Relaxed surfaces of ZnHfN2 (Pna21)

Miller indices refer to the conventional cell with roughly a = 5.9 Å, b = 6.8 Å, c = 5.4 Å. A slab's termination, or an adsorbate's site, needn't be the most stable one. Unless it was free, the lattice is the bulk crystal's, which may come from another functional.

A (320) slab (24 Hf, 48 N and 24 Zn atoms), relaxed in r2SCAN with the first 48 atoms held:
96
Lattice="5.288 0 0 0 23.5815 0 0 0 25.4121" pbc="T T F"
N 3.245 2.581 10.949
Hf 2.662 12.379 10.941
Hf 2.662 18.29 10.932
N 0.601 0.639 11.031
Zn 2.651 0.627 10.987
Zn 0.007 2.593 10.993
Zn 2.651 6.52 10.988
N 0.601 6.553 11.02
Hf 0.018 8.512 11.048
N 3.25 8.502 10.959
N 0.606 12.452 10.993
N 3.25 14.35 10.987
Hf 0.018 14.423 11.039
N 0.606 18.3 11.021
N 3.245 20.249 10.961
Zn 0.007 20.281 10.992
Hf 2.662 3.576 12.648
N 0.606 3.586 12.737
N 3.245 5.535 12.676
Zn 0.007 5.568 12.708
N 0.601 9.506 12.747
Zn 2.651 9.495 12.703
N 3.245 11.449 12.665
Zn 0.007 11.461 12.709
N 0.601 15.421 12.736
Zn 2.651 15.388 12.704
N 3.25 17.369 12.675
Hf 2.662 21.247 12.657
N 0.606 21.32 12.709
N 3.25 23.218 12.703
Hf 0.018 17.379 12.764
Hf 0.018 23.291 12.755
Zn 2.651 0.674 14.42
N 3.25 2.656 14.391
Hf 2.662 6.533 14.373
N 0.606 6.606 14.425
N 3.25 8.504 14.419
Hf 2.662 12.444 14.364
Zn 0.007 14.435 14.424
N 3.245 14.403 14.392
Zn 2.651 18.362 14.419
Zn 0.007 20.329 14.425
N 3.245 20.317 14.381
N 0.601 0.707 14.452
Hf 0.018 2.666 14.48
Hf 0.018 8.577 14.471
N 0.606 12.454 14.453
N 0.601 18.374 14.463
Hf 2.712 0.515 7.435
N 0.748 0.559 7.572
N 3.301 2.364 7.606
N 3.304 8.437 7.614
N 0.655 6.488 7.7
Zn 5.169 8.223 7.779
Zn 5.231 2.301 7.905
Zn 2.534 6.718 7.86
Hf 2.666 3.477 9.193
Hf 2.672 9.493 9.176
N 3.264 23.229 9.174
N 0.62 3.532 9.272
N 3.243 5.437 9.28
Hf 0.023 5.527 9.293
N 0.605 9.458 9.307
N 3.297 11.406 9.322
N 3.283 17.3 9.337
Hf 0.075 23.168 9.294
N 0.638 15.374 9.431
N 0.618 21.308 9.441
Zn 2.52 15.572 9.534
Zn 5.154 17.109 9.499
Zn 5.191 11.274 9.575
Zn 2.505 21.419 9.57
Zn 5.105 5.461 15.797
Zn 2.569 9.748 15.755
N 3.231 5.551 16.005
N 0.634 9.74 16.057
N 3.336 11.551 16.082
Hf 2.686 15.288 16.102
N 0.718 15.413 16.112
Hf 2.697 21.346 16.055
Zn 0.043 23.347 16.135
N 0.611 3.647 16.224
Zn 2.683 3.707 16.154
Hf 0.048 11.59 16.196
N 3.284 17.227 16.161
Hf 0.081 17.378 16.167
N 0.633 21.337 16.233
N 3.267 23.323 16.166
Zn 2.581 18.577 17.425
N 0.662 18.529 17.749
N 3.365 20.335 17.703
Hf 2.716 0.684 17.834
N 0.722 0.89 17.75
N 3.388 2.549 17.796
Hf 0.08 2.761 17.896
Hf 0.052 20.395 17.911
